Relaxed structures: Fm-3m Au(111) on Pnnm CrB4(001)

13 cells of Au(111) on 4 of CrB4(001), with [4-1-3] along [210]; the film is strained by +4.0% and +3.7% in the plane and −5.0% along its normal. The learned potential PET-MAD placed the film on the substrate, for up to three pairs of terminations. DFT then relaxed up to 6 Å on each side of the interface, with the rest of the substrate held and the rest of the film rigid, and the same atoms of each slab alone.

The strained slab of Fm-3m Au(111) alone (Au65), relaxed in r2SCAN+rVV10:
65
Lattice="9.4122 5.4516 0 -9.4122 5.4516 0 0 0 22.4" pbc="T T F"
Au 0.395 0.849 6.731
Au -1.777 2.945 6.731
Au 1.119 3.784 6.731
Au -6.845 4.203 6.731
Au 4.016 4.623 6.731
Au -3.949 5.042 6.731
Au 6.912 5.462 6.731
Au -1.053 5.881 6.731
Au 1.843 6.72 6.731
Au -6.121 7.139 6.731
Au 4.739 7.558 6.731
Au -3.225 7.978 6.731
Au -0.329 8.816 6.731
Au -1.288 1.275 8.973
Au 1.608 2.114 8.973
Au 4.504 2.952 8.973
Au -3.461 3.372 8.973
Au -0.564 4.21 8.973
Au 2.332 5.049 8.973
Au -5.633 5.468 8.973
Au 5.228 5.888 8.973
Au -2.736 6.307 8.973
Au 0.16 7.146 8.973
Au 3.056 7.984 8.973
Au -2.013 9.242 8.973
Au 0.884 10.081 8.973
Au -0.07 2.514 11.198
Au 2.826 3.353 11.198
Au -5.138 3.772 11.198
Au 5.722 4.191 11.198
Au -2.242 4.611 11.198
Au 8.618 5.03 11.198
Au 0.654 5.45 11.198
Au -7.31 5.869 11.198
Au 3.55 6.288 11.198
Au -4.415 6.708 11.198
Au 6.446 7.127 11.198
Au -1.518 7.546 11.198
Au 1.378 8.385 11.198
Au 0.41 0.836 13.449
Au -1.762 2.933 13.449
Au 1.134 3.771 13.449
Au -6.83 4.191 13.449
Au 4.03 4.61 13.449
Au -3.934 5.029 13.449
Au 6.926 5.449 13.449
Au -1.038 5.868 13.449
Au 1.858 6.707 13.449
Au -6.106 7.126 13.449
Au 4.754 7.545 13.449
Au -3.21 7.965 13.449
Au -0.314 8.803 13.449
Au -1.283 1.258 15.741
Au 1.613 2.096 15.741
Au 4.509 2.935 15.741
Au -3.455 3.354 15.741
Au -0.559 4.193 15.741
Au 2.337 5.032 15.741
Au -5.627 5.451 15.741
Au 5.233 5.871 15.741
Au -2.731 6.29 15.741
Au 0.165 7.129 15.741
Au 3.061 7.967 15.741
Au -2.007 9.226 15.741
Au 0.889 10.064 15.741
